Relaxed structures: Imm2 Cu2GeTe3(010) on I4/mmm SrO2(001)

3 cells of Cu2GeTe3(010) on 6 of SrO2(001), with [10-1] along [100]; the film is strained by +2.3% and −3.2% in the plane and +0.4% along its normal. The learned potential PET-MAD placed the film on the substrate, for up to three pairs of terminations. DFT then relaxed up to 6 Å on each side of the interface, with the rest of the substrate held and the rest of the film rigid, and the same atoms of each slab alone.

The interface (12 Cu, 6 Ge, 72 O, 36 Sr and 18 Te atoms), relaxed in r2SCAN+rVV10:
144
Lattice="7.0633 0 0 0 10.595 0 0 0 44.8" pbc="T T F"
O 3.528 3.525 6.586
O 7.059 3.525 6.586
O 3.528 7.056 6.586
O 7.059 7.056 6.586
O 3.528 10.588 6.586
O 7.059 10.588 6.586
Sr 1.762 1.759 7.385
Sr 5.294 1.759 7.385
Sr 1.762 5.291 7.385
Sr 5.294 5.291 7.385
Sr 1.762 8.822 7.385
Sr 5.294 8.822 7.385
O 3.528 3.525 8.094
O 7.06 3.525 8.094
O 3.528 7.057 8.094
O 7.06 7.057 8.094
O 3.528 10.588 8.094
O 7.06 10.588 8.094
O 1.756 1.771 9.938
O 5.288 1.771 9.938
O 1.756 5.303 9.938
O 5.288 5.303 9.938
O 1.756 8.835 9.938
O 5.288 8.835 9.938
Sr 3.527 0 10.689
Sr 7.059 0 10.689
Sr 3.527 3.532 10.689
Sr 7.059 3.532 10.689
Sr 3.527 7.064 10.689
Sr 7.059 7.064 10.689
O 1.766 1.766 11.429
O 5.298 1.766 11.429
O 1.766 5.298 11.429
O 5.298 5.298 11.429
O 1.766 8.829 11.429
O 5.298 8.829 11.429
O 0 0 13.252
O 3.532 0 13.252
O 0 3.532 13.252
O 3.532 3.532 13.252
O 0 7.063 13.252
O 3.532 7.063 13.252
Sr 1.766 1.766 14.001
Sr 5.298 1.766 14.001
Sr 1.766 5.298 14.001
Sr 5.298 5.298 14.001
Sr 1.766 8.829 14.001
Sr 5.298 8.829 14.001
O 0 0 14.75
O 3.532 0 14.75
O 0 3.532 14.75
O 3.532 3.532 14.75
O 0 7.063 14.75
O 3.532 7.063 14.75
O 1.766 1.766 16.572
O 5.298 1.766 16.572
O 1.766 5.298 16.572
O 5.298 5.298 16.572
O 1.766 8.829 16.572
O 5.298 8.829 16.572
Sr 0 0 17.321
Sr 3.532 0 17.321
Sr 0 3.532 17.321
Sr 3.532 3.532 17.321
Sr 0 7.063 17.321
Sr 3.532 7.063 17.321
O 1.766 1.766 18.07
O 5.298 1.766 18.07
O 1.766 5.298 18.07
O 5.298 5.298 18.07
O 1.766 8.829 18.07
O 5.298 8.829 18.07
O 0 0 19.892
O 3.532 0 19.892
O 0 3.532 19.892
O 3.532 3.532 19.892
O 0 7.063 19.892
O 3.532 7.063 19.892
Sr 1.764 1.76 20.64
Sr 5.301 1.763 20.639
Sr 1.767 5.294 20.639
Sr 5.297 5.294 20.632
Sr 1.768 8.828 20.634
Sr 5.299 8.828 20.641
O 0.001 3.526 21.378
O 3.533 3.524 21.378
O 0.006 7.062 21.376
O 3.531 7.059 21.379
O 3.538 10.593 21.378
O 7.062 10.586 21.38
O 1.745 1.761 23.188
O 5.288 1.759 23.24
O 1.771 5.309 23.22
O 5.316 5.274 23.178
O 1.771 8.846 23.211
O 5.291 8.838 23.208
Sr 0.005 3.523 23.92
Sr 3.511 3.532 23.91
Sr 3.551 7.048 23.934
Sr 0.004 7.065 23.886
Sr 3.536 10.592 23.906
Sr 7.057 10.593 23.953
O 1.779 1.743 24.688
O 5.305 1.767 24.742
O 1.744 5.298 24.724
O 5.291 5.276 24.676
O 1.798 8.762 24.708
O 5.306 8.819 24.71
Te 3.768 2.736 27.325
Te 6.021 6.316 27.345
Te 1.302 9.874 27.299
Cu 3.471 0.331 27.933
Cu 1.12 7.445 27.889
Cu 5.866 3.903 27.968
Ge 2.772 3.589 29.548
Ge 0.394 0.056 29.581
Te 0.244 2.774 29.635
Te 2.563 6.32 29.587
Ge 5.1 7.129 29.601
Te 4.919 9.842 29.634
Cu 3.806 0.196 31.723
Cu 6.174 3.717 31.714
Cu 1.467 7.24 31.7
Te 3.854 2.736 31.769
Te 6.209 6.255 31.79
Te 1.494 9.783 31.78
Te 0.32 2.722 33.72
Te 2.675 6.254 33.72
Te 5.029 9.786 33.72
Cu 0.285 0.183 33.788
Cu 2.639 3.714 33.788
Cu 4.993 7.246 33.788
Ge 3.939 0.045 35.935
Te 3.764 2.765 35.87
Ge 6.294 3.577 35.935
Te 6.119 6.296 35.87
Ge 1.585 7.108 35.935
Te 1.41 9.828 35.87
Cu 7.008 0.433 37.493
Cu 2.299 3.965 37.493
Cu 4.654 7.497 37.493
Te 0.176 2.822 38.202
Te 2.531 6.353 38.202
Te 4.885 9.885 38.202

The strained slab of Imm2 Cu2GeTe3(010) alone (12 Cu, 6 Ge and 18 Te atoms), relaxed in r2SCAN+rVV10:
36
Lattice="7.0633 0 0 0 10.595 0 0 0 24" pbc="T T F"
Te 3.712 2.787 6.572
Te 6.067 6.318 6.572
Te 1.358 9.85 6.572
Cu 3.471 0.394 7.255
Cu 5.825 3.926 7.255
Cu 1.116 7.457 7.255
Ge 0.389 0.042 8.819
Ge 2.744 3.574 8.818
Ge 5.098 7.105 8.818
Te 0.217 2.763 8.896
Te 2.571 6.295 8.896
Te 4.926 9.826 8.896
Cu 3.812 0.184 10.981
Te 3.849 2.723 11.03
Cu 6.166 3.715 10.981
Te 6.204 6.254 11.03
Cu 1.457 7.247 10.981
Te 1.495 9.786 11.03
Te 0.317 2.712 12.982
Te 2.672 6.244 12.982
Te 5.026 9.775 12.982
Cu 0.282 0.172 13.051
Cu 2.636 3.704 13.051
Cu 4.991 7.236 13.051
Te 3.762 2.754 15.133
Te 6.116 6.286 15.133
Te 1.407 9.818 15.133
Ge 3.937 0.035 15.197
Ge 6.291 3.566 15.197
Ge 1.582 7.098 15.197
Cu 7.005 0.423 16.755
Cu 2.297 3.954 16.755
Cu 4.651 7.486 16.755
Te 0.174 2.811 17.464
Te 2.528 6.343 17.464
Te 4.882 9.875 17.464
